Relaxed structures from a DFT study of interstitial B at the basal ⟨a⟩ edge dislocation in Co (P63/mmc)

They can include metastable forms and reference structures, such as a clean host or a free molecule. Learned potentials proposed many of the starting structures, and made any amorphous part.

The defect in the dipole's cell (BCo744, net moment 1233.2 μB), relaxed in RPBE with the first 494 atoms held:
745
Lattice="39.1538 0 0 0.0682 24.4975 2.1788 0 0 8.7151" pbc="T T T"
Co 9.427 5.296 0.511
Co 12.111 5.293 0.528
Co 4.012 5.225 0.642
Co 6.728 5.303 0.561
Co 14.832 5.261 0.603
Co 38.115 0.956 0.746
Co 1.569 1.085 0.725
Co 4.181 1.202 0.7
Co 6.795 1.272 0.68
Co 9.428 1.291 0.673
Co 12.07 1.279 0.676
Co 27.77 4.785 0.712
Co 30.311 4.782 0.713
Co 32.853 4.818 0.712
Co 35.397 4.888 0.71
Co 37.952 4.985 0.704
Co 1.378 5.101 0.686
Co 17.511 5.135 0.667
Co 32.924 0.762 0.779
Co 35.516 0.841 0.763
Co 5.88 9.446 0.857
Co 10.704 9.447 0.927
Co 8.297 9.457 0.914
Co 13.114 9.45 0.887
Co 8.098 3.301 1.234
Co 10.758 3.294 1.22
Co 2.815 3.167 1.345
Co 5.452 3.277 1.287
Co 13.414 3.287 1.257
Co 31.605 2.765 1.446
Co 34.178 2.823 1.438
Co 36.756 2.914 1.421
Co 0.197 3.033 1.391
Co 26.546 6.84 1.409
Co 29.05 6.818 1.407
Co 31.555 6.834 1.409
Co 24.046 6.899 1.417
Co 34.058 6.886 1.416
Co 21.556 6.989 1.432
Co 36.555 6.968 1.428
Co 39.034 7.077 1.449
Co 26.615 10.937 1.364
Co 29.065 10.918 1.356
Co 31.516 10.929 1.363
Co 33.972 10.98 1.388
Co 36.426 11.074 1.426
Co 36.335 15.195 1.408
Co 19.091 7.109 1.463
Co 2.326 7.209 1.496
Co 16.668 7.256 1.538
Co 38.873 11.199 1.466
Co 2.159 11.333 1.507
Co 16.831 11.371 1.524
Co 38.774 15.333 1.453
Co 2.073 15.455 1.482
Co 4.541 15.55 1.504
Co 7.018 15.61 1.521
Co 9.498 15.634 1.53
Co 11.977 15.621 1.527
Co 4.726 7.351 1.606
Co 4.603 11.448 1.552
Co 7.053 11.51 1.598
Co 9.497 11.519 1.625
Co 11.937 11.513 1.614
Co 14.385 11.471 1.573
Co 7.105 7.394 1.748
Co 14.284 7.38 1.679
Co 9.499 7.357 1.81
Co 11.901 7.366 1.789
Co 8.084 5.301 2.708
Co 10.768 5.293 2.689
Co 13.466 5.29 2.739
Co 31.512 12.983 2.747
Co 33.857 17.119 2.71
Co 2.685 5.163 2.847
Co 16.184 5.202 2.819
Co 5.364 5.279 2.782
Co 24.104 8.946 2.848
Co 26.58 8.887 2.831
Co 29.059 8.865 2.824
Co 31.539 8.88 2.83
Co 34.017 8.931 2.846
Co 33.962 13.03 2.791
Co 36.408 13.135 2.837
Co 36.248 17.255 2.838
Co 36.815 0.895 2.934
Co 0.264 1.021 2.915
Co 2.875 1.147 2.892
Co 5.487 1.244 2.867
Co 8.109 1.286 2.854
Co 10.75 1.288 2.852
Co 13.384 1.26 2.861
Co 29.041 4.779 2.891
Co 31.582 4.795 2.891
Co 34.124 4.849 2.89
Co 36.673 4.933 2.886
Co 0.084 5.042 2.875
Co 21.639 9.041 2.872
Co 36.488 9.019 2.867
Co 38.945 9.135 2.894
Co 19.189 9.169 2.905
Co 2.234 9.27 2.934
Co 38.848 13.268 2.879
Co 2.138 13.397 2.919
Co 38.682 17.392 2.898
Co 2 17.507 2.923
Co 4.494 17.596 2.936
Co 6.996 17.656 2.944
Co 9.501 17.681 2.947
Co 12.005 17.668 2.946
Co 1.774 21.559 2.94
Co 4.356 21.657 2.92
Co 6.929 21.723 2.91
Co 12.077 21.736 2.91
Co 9.502 21.751 2.907
Co 31.626 0.739 2.966
Co 34.22 0.796 2.95
Co 16.754 9.315 2.956
Co 4.665 9.403 2.997
Co 14.325 9.43 3.032
Co 4.591 13.5 2.958
Co 14.402 13.522 2.971
Co 7.047 13.562 2.987
Co 9.499 13.581 2.998
Co 11.949 13.57 2.994
Co 35.703 21.3 3.024
Co 38.328 21.434 2.974
Co 9.501 9.449 3.107
Co 7.091 9.462 3.068
Co 11.908 9.45 3.091
Co 33.064 21.208 3.083
Co 6.774 3.299 3.437
Co 9.428 3.297 3.399
Co 12.088 3.293 3.412
Co 1.503 3.099 3.549
Co 4.133 3.23 3.496
Co 14.736 3.26 3.465
Co 27.841 10.923 3.537
Co 30.29 10.92 3.536
Co 32.691 15.043 3.48
Co 30.319 2.752 3.626
Co 32.892 2.789 3.622
Co 35.466 2.864 3.609
Co 38.051 2.971 3.586
Co 27.798 6.824 3.586
Co 30.302 6.821 3.586
Co 22.799 6.94 3.602
Co 25.295 6.865 3.591
Co 32.807 6.855 3.591
Co 35.308 6.923 3.6
Co 20.319 7.046 3.622
Co 37.798 7.02 3.615
Co 1.109 7.141 3.646
Co 32.744 10.949 3.552
Co 35.2 11.022 3.585
Co 37.65 11.134 3.625
Co 35.12 15.127 3.555
Co 37.553 15.265 3.612
Co 0.845 15.397 3.647
Co 3.142 19.59 3.646
Co 5.689 19.667 3.643
Co 8.231 19.712 3.642
Co 10.772 19.718 3.642
Co 36.955 23.383 3.635
Co 0.411 23.512 3.613
Co 3.012 23.633 3.595
Co 5.606 23.722 3.579
Co 8.2 23.768 3.565
Co 10.802 23.773 3.561
Co 17.873 7.18 3.671
Co 3.531 7.281 3.721
Co 0.939 11.266 3.665
Co 3.38 11.396 3.708
Co 15.61 11.429 3.727
Co 3.305 15.506 3.672
Co 5.779 15.585 3.692
Co 8.258 15.627 3.706
Co 10.738 15.632 3.709
Co 13.216 15.601 3.699
Co 34.491 19.244 3.732
Co 37.147 19.369 3.677
Co 0.583 19.487 3.654
Co 34.343 23.275 3.661
Co 15.473 7.331 3.782
Co 5.828 11.487 3.755
Co 8.277 11.519 3.794
Co 10.717 11.517 3.803
Co 13.16 11.499 3.775
Co 5.916 7.396 3.861
Co 13.095 7.382 3.925
Co 8.299 7.373 3.97
Co 10.701 7.354 3.988
Co 32.668 17.101 4.815
Co 6.728 5.302 4.919
Co 9.427 5.296 4.868
Co 12.111 5.294 4.886
Co 30.29 12.98 4.912
Co 32.736 12.999 4.946
Co 6.795 1.272 5.037
Co 9.428 1.291 5.031
Co 12.07 1.279 5.034
Co 1.378 5.101 5.043
Co 17.511 5.135 5.024
Co 4.011 5.226 4.999
Co 14.831 5.261 4.96
Co 25.342 8.911 5.017
Co 27.82 8.871 5.004
Co 30.299 8.868 5.004
Co 32.779 8.901 5.016
Co 22.87 8.989 5.038
Co 35.254 8.971 5.035
Co 35.186 13.076 4.993
Co 37.628 13.2 5.037
Co 35.048 17.182 4.961
Co 32.924 0.762 5.137
Co 35.516 0.841 5.121
Co 38.115 0.956 5.104
Co 1.569 1.085 5.083
Co 4.181 1.202 5.058
Co 27.77 4.785 5.07
Co 30.311 4.782 5.07
Co 32.853 4.818 5.07
Co 35.397 4.888 5.068
Co 37.952 4.985 5.061
Co 20.412 9.102 5.065
Co 37.719 9.074 5.058
Co 1.014 9.201 5.09
Co 17.97 9.241 5.106
Co 3.45 9.34 5.14
Co 0.915 13.334 5.078
Co 3.363 13.453 5.117
Co 37.459 17.326 5.054
Co 0.76 17.452 5.092
Co 3.245 17.555 5.109
Co 5.744 17.63 5.119
Co 8.248 17.673 5.125
Co 10.753 17.679 5.126
Co 0.477 21.499 5.134
Co 3.067 21.612 5.108
Co 5.642 21.695 5.093
Co 8.215 21.742 5.087
Co 10.789 21.749 5.087
Co 5.88 9.446 5.214
Co 15.539 9.382 5.171
Co 13.114 9.45 5.245
Co 5.819 13.536 5.153
Co 8.274 13.576 5.174
Co 10.724 13.579 5.176
Co 13.175 13.552 5.164
Co 34.384 21.243 5.232
Co 37.018 21.367 5.176
Co 10.704 9.447 5.285
Co 8.297 9.457 5.272
Co 5.452 3.278 5.645
Co 8.099 3.301 5.591
Co 10.759 3.294 5.577
Co 13.414 3.287 5.615
Co 31.482 15.04 5.63
Co 0.197 3.033 5.748
Co 2.815 3.167 5.703
Co 26.615 10.937 5.722
Co 29.065 10.918 5.714
Co 31.516 10.929 5.72
Co 33.972 10.98 5.746
Co 33.904 15.072 5.696
Co 6.902 23.75 5.75
Co 9.5 23.775 5.739
Co 12.103 23.761 5.744
Co 31.605 2.765 5.803
Co 34.178 2.823 5.795
Co 36.756 2.914 5.778
Co 26.546 6.84 5.767
Co 29.05 6.818 5.765
Co 31.555 6.834 5.767
Co 24.046 6.899 5.774
Co 34.058 6.886 5.774
Co 21.556 6.989 5.789
Co 36.555 6.968 5.786
Co 19.091 7.109 5.82
Co 39.034 7.077 5.806
Co 36.426 11.074 5.784
Co 38.873 11.199 5.823
Co 36.335 15.195 5.766
Co 38.774 15.333 5.81
Co 2.073 15.455 5.839
Co 38.447 19.429 5.842
Co 1.865 19.542 5.828
Co 4.416 19.633 5.823
Co 6.96 19.694 5.821
Co 9.501 19.72 5.82
Co 12.043 19.706 5.822
Co 33.036 23.24 5.85
Co 35.649 23.324 5.827
Co 38.261 23.447 5.803
Co 1.712 23.575 5.783
Co 4.309 23.683 5.766
Co 2.326 7.209 5.854
Co 16.668 7.256 5.895
Co 2.159 11.333 5.865
Co 4.603 11.448 5.91
Co 16.831 11.371 5.882
Co 14.385 11.471 5.93
Co 4.541 15.55 5.861
Co 7.018 15.61 5.879
Co 9.498 15.634 5.888
Co 11.977 15.621 5.884
Co 35.831 19.305 5.878
Co 4.726 7.352 5.964
Co 14.284 7.38 6.036
Co 7.053 11.51 5.956
Co 9.497 11.519 5.982
Co 11.937 11.513 5.972
Co 33.129 19.204 5.953
Co 7.105 7.393 6.106
Co 11.901 7.366 6.147
Co 9.498 7.357 6.167
Co 10.768 5.293 7.047
Co 5.364 5.28 7.14
Co 8.084 5.301 7.065
Co 13.467 5.29 7.097
Co 31.512 12.983 7.104
Co 33.962 13.03 7.148
Co 33.857 17.12 7.067
Co 2.875 1.147 7.249
Co 5.487 1.244 7.225
Co 8.109 1.286 7.211
Co 10.75 1.288 7.21
Co 13.385 1.26 7.218
Co 29.041 4.779 7.249
Co 31.582 4.795 7.249
Co 34.124 4.849 7.248
Co 36.673 4.933 7.244
Co 0.084 5.042 7.233
Co 2.685 5.163 7.205
Co 16.184 5.202 7.176
Co 24.104 8.946 7.205
Co 26.58 8.887 7.188
Co 29.059 8.865 7.181
Co 31.539 8.88 7.188
Co 34.017 8.931 7.204
Co 21.639 9.041 7.229
Co 36.488 9.019 7.225
Co 36.408 13.135 7.194
Co 38.848 13.268 7.237
Co 36.248 17.255 7.195
Co 31.626 0.739 7.323
Co 34.22 0.796 7.308
Co 36.815 0.895 7.292
Co 0.264 1.021 7.273
Co 38.945 9.135 7.252
Co 19.189 9.169 7.262
Co 2.234 9.27 7.291
Co 16.754 9.314 7.314
Co 2.138 13.397 7.276
Co 4.591 13.5 7.315
Co 14.402 13.522 7.328
Co 7.047 13.562 7.345
Co 38.682 17.392 7.256
Co 2 17.507 7.28
Co 4.494 17.596 7.293
Co 6.996 17.656 7.302
Co 9.501 17.681 7.305
Co 12.005 17.668 7.304
Co 38.328 21.434 7.332
Co 1.774 21.558 7.298
Co 4.356 21.658 7.278
Co 6.929 21.723 7.268
Co 12.077 21.736 7.267
Co 9.502 21.751 7.265
Co 4.665 9.403 7.354
Co 14.325 9.43 7.389
Co 7.091 9.461 7.426
Co 11.908 9.45 7.449
Co 9.499 13.581 7.356
Co 11.949 13.57 7.351
Co 33.064 21.208 7.441
Co 35.703 21.3 7.382
Co 9.501 9.449 7.464
Co 6.773 3.299 7.794
Co 9.428 3.296 7.756
Co 12.088 3.293 7.769
Co 14.736 3.26 7.823
Co 32.691 15.043 7.838
Co 38.051 2.971 7.944
Co 1.503 3.099 7.906
Co 4.133 3.23 7.853
Co 27.798 6.824 7.944
Co 30.302 6.821 7.944
Co 25.295 6.865 7.948
Co 32.807 6.855 7.948
Co 27.841 10.923 7.894
Co 30.29 10.92 7.894
Co 32.744 10.949 7.909
Co 35.2 11.022 7.943
Co 35.12 15.127 7.912
Co 5.605 23.722 7.937
Co 8.2 23.768 7.922
Co 10.802 23.773 7.919
Co 30.319 2.752 7.983
Co 32.892 2.789 7.979
Co 35.466 2.864 7.967
Co 22.799 6.94 7.959
Co 35.308 6.923 7.958
Co 20.319 7.046 7.98
Co 37.798 7.02 7.973
Co 1.109 7.141 8.003
Co 17.873 7.18 8.028
Co 37.65 11.134 7.982
Co 0.939 11.266 8.022
Co 37.553 15.265 7.969
Co 0.845 15.397 8.005
Co 3.305 15.506 8.03
Co 5.779 15.585 8.049
Co 37.147 19.368 8.035
Co 0.583 19.487 8.012
Co 3.142 19.59 8.003
Co 5.689 19.667 8
Co 8.231 19.712 7.999
Co 10.772 19.718 8
Co 34.343 23.275 8.018
Co 36.955 23.383 7.993
Co 0.411 23.512 7.971
Co 3.012 23.633 7.953
Co 3.531 7.281 8.078
Co 15.473 7.33 8.139
Co 3.38 11.396 8.066
Co 15.61 11.429 8.085
Co 5.828 11.487 8.112
Co 13.16 11.5 8.132
Co 8.258 15.627 8.063
Co 10.738 15.632 8.067
Co 13.216 15.601 8.056
Co 34.491 19.245 8.09
Co 5.916 7.397 8.218
Co 8.276 11.519 8.152
Co 10.717 11.517 8.16
Co 8.298 7.372 8.327
Co 10.701 7.354 8.346
Co 13.095 7.382 8.282
Co 32.668 17.101 9.172
Co 30.29 12.98 9.269
Co 32.736 12.999 9.303
Co 35.186 13.076 9.35
Co 35.048 17.182 9.318
Co 25.342 8.911 9.374
Co 27.82 8.871 9.362
Co 30.299 8.868 9.361
Co 32.779 8.901 9.373
Co 22.87 8.989 9.395
Co 35.254 8.971 9.392
Co 20.412 9.102 9.423
Co 37.719 9.074 9.416
Co 1.014 9.201 9.448
Co 37.628 13.2 9.395
Co 0.915 13.334 9.435
Co 37.459 17.326 9.411
Co 0.76 17.452 9.449
Co 5.642 21.695 9.45
Co 8.215 21.742 9.444
Co 10.789 21.749 9.444
Co 17.97 9.241 9.464
Co 3.45 9.34 9.498
Co 15.539 9.382 9.529
Co 3.363 13.453 9.475
Co 5.819 13.536 9.511
Co 8.274 13.576 9.531
Co 10.724 13.579 9.534
Co 13.175 13.551 9.521
Co 3.245 17.555 9.466
Co 5.744 17.63 9.477
Co 8.248 17.673 9.482
Co 10.753 17.679 9.484
Co 37.018 21.367 9.533
Co 0.477 21.499 9.492
Co 3.066 21.612 9.465
Co 34.384 21.243 9.589
Co 31.482 15.04 9.988
Co 33.904 15.072 10.053
Co 1.712 23.575 10.14
Co 4.309 23.683 10.124
Co 6.902 23.75 10.108
Co 9.5 23.776 10.097
Co 12.103 23.761 10.102
Co 35.831 19.305 10.236
Co 38.447 19.429 10.2
Co 1.865 19.542 10.185
Co 4.416 19.632 10.18
Co 6.96 19.694 10.178
Co 9.501 19.72 10.178
Co 12.043 19.706 10.179
Co 33.036 23.24 10.207
Co 35.649 23.324 10.184
Co 38.261 23.447 10.16
Co 33.129 19.204 10.31
Co 19.93 0.981 0.745
Co 17.312 1.119 0.72
Co 14.695 1.226 0.693
Co 25.226 4.831 0.711
Co 22.677 4.904 0.707
Co 20.113 5.009 0.695
Co 27.737 0.743 0.796
Co 30.334 0.734 0.793
Co 25.137 0.784 0.785
Co 22.538 0.864 0.766
Co 16.058 3.207 1.317
Co 23.883 2.84 1.434
Co 26.461 2.781 1.445
Co 29.036 2.754 1.448
Co 21.297 2.936 1.411
Co 18.69 3.067 1.371
Co 24.164 10.991 1.385
Co 21.712 11.088 1.427
Co 21.806 15.2 1.398
Co 19.267 11.225 1.476
Co 19.365 15.346 1.454
Co 16.915 15.479 1.488
Co 14.45 15.57 1.512
Co 29.067 17.146 2.542
Co 31.472 17.111 2.584
Co 26.647 17.158 2.57
Co 26.628 12.997 2.738
Co 29.068 12.984 2.726
Co 24.262 17.073 2.655
Co 24.182 13.034 2.78
Co 21.727 13.138 2.831
Co 21.878 17.249 2.812
Co 21.237 0.922 2.938
Co 18.622 1.052 2.912
Co 16.004 1.178 2.885
Co 26.499 4.806 2.891
Co 23.953 4.864 2.888
Co 21.398 4.954 2.881
Co 18.818 5.069 2.863
Co 19.289 13.289 2.882
Co 16.848 13.425 2.928
Co 19.439 17.392 2.89
Co 16.985 17.531 2.927
Co 14.5 17.618 2.939
Co 22.493 21.397 2.933
Co 17.234 21.585 2.944
Co 14.651 21.681 2.92
Co 29.035 0.735 2.975
Co 23.837 0.824 2.957
Co 26.439 0.764 2.969
Co 19.828 21.465 2.972
Co 25.176 21.246 3.087
Co 27.802 21.227 3.126
Co 30.435 21.206 3.12
Co 30.274 15.046 3.429
Co 27.863 15.063 3.421
Co 17.376 3.138 3.525
Co 23.019 15.097 3.533
Co 25.452 15.062 3.467
Co 25.173 2.807 3.62
Co 27.749 2.764 3.627
Co 22.592 2.885 3.603
Co 19.996 2.999 3.573
Co 22.936 11.035 3.584
Co 25.391 10.96 3.552
Co 20.488 11.153 3.63
Co 20.586 15.272 3.608
Co 15.852 19.617 3.65
Co 13.312 19.686 3.645
Co 21.214 23.409 3.633
Co 18.603 23.541 3.61
Co 13.402 23.739 3.573
Co 16 23.661 3.591
Co 18.049 11.299 3.679
Co 18.14 15.417 3.654
Co 15.684 15.53 3.68
Co 20.903 19.328 3.653
Co 18.401 19.509 3.658
Co 26.484 23.244 3.686
Co 29.113 23.223 3.692
Co 31.735 23.224 3.681
Co 23.868 23.305 3.663
Co 23.982 19.159 3.805
Co 31.781 19.193 3.812
Co 26.51 19.23 3.853
Co 29.133 19.207 3.858
B 22.469 20.195 4.431
Co 30.274 17.13 4.733
Co 27.856 17.153 4.725
Co 25.45 17.148 4.782
Co 25.403 13.012 4.937
Co 27.847 12.991 4.906
Co 23.057 17.107 4.913
Co 14.695 1.226 5.05
Co 22.955 13.08 4.988
Co 20.507 13.209 5.034
Co 25.137 0.787 5.146
Co 22.538 0.863 5.126
Co 19.93 0.984 5.105
Co 17.313 1.118 5.078
Co 25.227 4.831 5.069
Co 22.678 4.907 5.064
Co 20.113 5.009 5.052
Co 18.07 13.361 5.084
Co 15.625 13.479 5.13
Co 20.664 17.326 5.052
Co 18.223 17.475 5.093
Co 13.253 17.647 5.122
Co 15.746 17.58 5.112
Co 18.536 21.523 5.142
Co 15.942 21.637 5.11
Co 13.364 21.713 5.093
Co 27.737 0.745 5.155
Co 30.333 0.733 5.151
Co 21.126 21.407 5.221
Co 26.486 21.241 5.299
Co 29.116 21.214 5.308
Co 31.751 21.199 5.283
Co 23.884 21.304 5.283
Co 26.657 15.064 5.615
Co 29.069 15.054 5.598
Co 18.69 3.066 5.729
Co 16.057 3.206 5.674
Co 24.163 10.992 5.744
Co 24.239 15.089 5.681
Co 23.883 2.843 5.792
Co 26.461 2.78 5.804
Co 29.036 2.755 5.806
Co 21.297 2.94 5.768
Co 21.711 11.09 5.785
Co 19.267 11.224 5.833
Co 21.798 15.168 5.759
Co 19.366 15.35 5.814
Co 16.914 15.481 5.846
Co 17.138 19.568 5.834
Co 14.584 19.655 5.827
Co 22.545 23.35 5.838
Co 19.908 23.476 5.804
Co 17.302 23.604 5.778
Co 14.701 23.706 5.76
Co 14.451 15.571 5.869
Co 19.71 19.44 5.864
Co 27.799 23.233 5.871
Co 30.425 23.217 5.868
Co 25.182 23.279 5.861
Co 25.188 19.235 6.032
Co 27.806 19.214 6.045
Co 30.446 19.198 6.023
Co 22.487 19.187 6.064
Co 26.644 17.147 6.921
Co 29.064 17.145 6.899
Co 31.472 17.11 6.942
Co 24.243 17.169 7.021
Co 24.178 13.04 7.14
Co 26.626 12.999 7.096
Co 29.067 12.984 7.084
Co 16.003 1.179 7.242
Co 26.499 4.806 7.248
Co 23.953 4.864 7.246
Co 21.398 4.954 7.239
Co 18.818 5.07 7.22
Co 21.73 13.14 7.194
Co 19.288 13.282 7.237
Co 21.846 17.181 7.198
Co 29.035 0.733 7.333
Co 23.842 0.821 7.312
Co 26.438 0.76 7.33
Co 21.231 0.923 7.29
Co 18.621 1.051 7.27
Co 16.848 13.426 7.286
Co 19.447 17.408 7.26
Co 16.986 17.532 7.283
Co 14.501 17.618 7.297
Co 17.237 21.585 7.301
Co 14.653 21.681 7.278
Co 22.497 21.31 7.423
Co 19.84 21.449 7.35
Co 25.168 21.25 7.466
Co 27.794 21.223 7.488
Co 30.433 21.204 7.479
Co 30.273 15.045 7.787
Co 25.448 15.069 7.817
Co 27.862 15.061 7.78
Co 19.996 3 7.93
Co 17.376 3.138 7.882
Co 22.938 11.035 7.941
Co 25.39 10.959 7.908
Co 23.024 15.126 7.899
Co 13.403 23.739 7.93
Co 16.001 23.661 7.947
Co 25.173 2.808 7.978
Co 27.748 2.763 7.983
Co 22.592 2.885 7.96
Co 20.488 11.153 7.988
Co 18.048 11.297 8.037
Co 20.573 15.252 7.975
Co 18.138 15.418 8.009
Co 15.683 15.531 8.038
Co 18.42 19.512 8.014
Co 15.859 19.616 8.006
Co 13.313 19.686 8.002
Co 26.483 23.247 8.045
Co 29.112 23.221 8.048
Co 31.735 23.223 8.039
Co 23.854 23.294 8.02
Co 21.226 23.402 7.988
Co 18.608 23.54 7.967
Co 21.04 19.369 8.063
Co 26.477 19.218 8.214
Co 29.118 19.205 8.218
Co 31.781 19.193 8.17
Co 23.782 19.275 8.174
Co 25.455 17.131 9.138
Co 30.274 17.131 9.09
Co 27.858 17.152 9.082
Co 25.407 13.011 9.291
Co 27.848 12.99 9.264
Co 22.95 13.08 9.344
Co 23.075 17.197 9.284
Co 20.51 13.209 9.398
Co 18.07 13.36 9.44
Co 20.668 17.332 9.409
Co 15.624 13.479 9.487
Co 18.223 17.474 9.451
Co 13.253 17.647 9.479
Co 15.746 17.579 9.47
Co 21.157 21.379 9.532
Co 18.532 21.525 9.5
Co 15.942 21.638 9.467
Co 13.364 21.713 9.45
Co 31.751 21.199 9.64
Co 23.835 21.272 9.601
Co 26.473 21.226 9.66
Co 29.114 21.213 9.666
Co 24.237 15.063 10.025
Co 26.657 15.063 9.975
Co 29.069 15.055 9.955
Co 17.301 23.605 10.136
Co 14.701 23.706 10.117
Co 19.702 19.448 10.196
Co 17.135 19.567 10.189
Co 14.584 19.655 10.183
Co 27.795 23.229 10.226
Co 30.424 23.217 10.225
Co 25.166 23.267 10.21
Co 22.537 23.367 10.163
Co 19.915 23.471 10.153
Co 22.363 19.313 10.265
Co 25.127 19.216 10.353
Co 27.794 19.213 10.396
Co 30.444 19.199 10.377
